Relaxed point defects in CuZn2InS4 (I-4)

Each is one defect in a periodic cell, named by the atoms that it adds and removes. Nearby atoms may have rearranged, and its site needn't be the most stable one. Unless it was free, the lattice is the bulk crystal's, which may come from another functional.

S in place of one Zn atom (Cu6In6S25Zn11, charge +1, atomic moments summing to 0.8 μB), relaxed in r2SCAN:
48
Lattice="2.7323 -8.197 -5.4536 2.7323 8.197 -5.4536 8.197 -2.7323 5.4536" pbc="T T T"
Zn 5.441 -2.737 -8.188
In 8.17 -0.049 -8.173
Zn 5.364 2.772 -8.23
S 4.079 -1.557 -6.761
S 4.13 4.063 -6.754
S 6.76 -4.027 -6.741
S 9.607 -1.454 -6.744
S 6.809 1.577 -6.746
Zn 5.467 -5.494 -5.456
Cu 8.257 -2.833 -5.485
Zn 10.915 -0.026 -5.431
S 5.717 0.456 -5.078
S 4.022 -4.185 -4.164
S 9.509 -4.218 -4.181
S 12.35 -1.362 -4.157
S 9.478 1.306 -4.168
S 3.95 1.49 -4.186
S 6.901 4.176 -4.175
S 4.006 6.778 -4.172
S 6.875 -6.812 -4.138
S 7.051 -1.513 -4.116
Zn 8.194 -5.485 -2.737
In 5.457 -2.772 -2.728
In 10.93 -2.806 -2.719
Zn 2.696 -0.04 -2.74
Zn 8.214 -0.048 -2.735
In 10.885 2.746 -2.735
In 5.506 2.798 -2.682
S 9.491 -6.794 -1.291
S 6.905 -4.182 -1.293
S 4.065 -1.272 -1.332
S 9.533 -1.323 -1.301
S 1.42 1.276 -1.309
S 6.865 1.255 -1.327
S 9.49 4.178 -1.3
Cu 10.861 0.051 -0.069
Cu 10.913 -5.502 -0.042
Cu 5.508 -5.42 -0.005
Zn 2.739 -2.697 -0.023
Zn 8.196 -2.724 -0.003
Cu 5.45 0.014 -0.001
Zn 8.196 2.687 -0.039
S 9.621 -4.07 1.276
S 6.755 -1.406 1.27
S 9.621 1.398 1.28
Zn 5.472 -2.71 2.71
In 8.189 -0.016 2.717
Cu 8.194 -2.74 5.425

Zn in place of one S atom (Cu6In6S23Zn13, charge -1, atomic moments summing to 0.6 μB), loosely relaxed in r2SCAN:
48
Lattice="2.7323 -8.197 -5.4536 2.7323 8.197 -5.4536 8.197 -2.7323 5.4536" pbc="T T T"
Zn 5.638 -2.81 -8.085
In 8.209 0.013 -8.149
S 6.965 -4.173 -6.814
S 4.173 -1.47 -6.769
S 4.154 4.073 -6.775
S 9.629 -1.434 -6.728
S 6.787 1.458 -6.747
Zn 5.558 -5.428 -5.529
Cu 8.25 -2.832 -5.524
Zn 5.404 0.006 -5.478
Cu 2.753 -2.721 -5.449
Cu 13.655 -2.743 -5.445
Zn 10.93 0.002 -5.424
S 6.879 -1.422 -4.349
S 3.996 1.349 -4.264
S 4.07 -4.16 -4.188
S 9.458 1.312 -4.168
S 6.935 4.222 -4.225
S 6.937 -6.766 -4.134
S 12.392 -1.298 -4.146
S 4.049 6.8 -4.135
S 9.526 -4.033 -4.042
Zn 7.896 0.04 -2.883
In 5.496 -2.708 -2.769
Zn 2.756 0.094 -2.799
In 5.89 2.367 -2.757
Zn 2.756 -5.425 -2.742
Zn 8.264 -5.432 -2.716
In 10.872 2.752 -2.723
Zn 8.173 5.371 -2.654
In 10.969 -2.646 -2.621
S 9.533 -6.764 -1.271
S 6.895 -4.142 -1.312
S 4.059 -1.263 -1.347
S 9.458 -1.203 -1.341
S 1.436 1.283 -1.264
S 9.482 4.112 -1.201
Zn 7.019 0.908 -0.797
Cu 10.909 0.038 -0.054
Cu 5.477 -5.424 -0.014
Zn 2.731 -2.711 0.005
Zn 8.234 -2.703 -0.03
Zn 8.129 2.689 0.209
Cu 5.238 -0.329 0.335
S 9.628 -4.055 1.3
S 6.827 -1.497 1.423
S 9.773 1.433 1.406
In 8.27 0.044 2.746
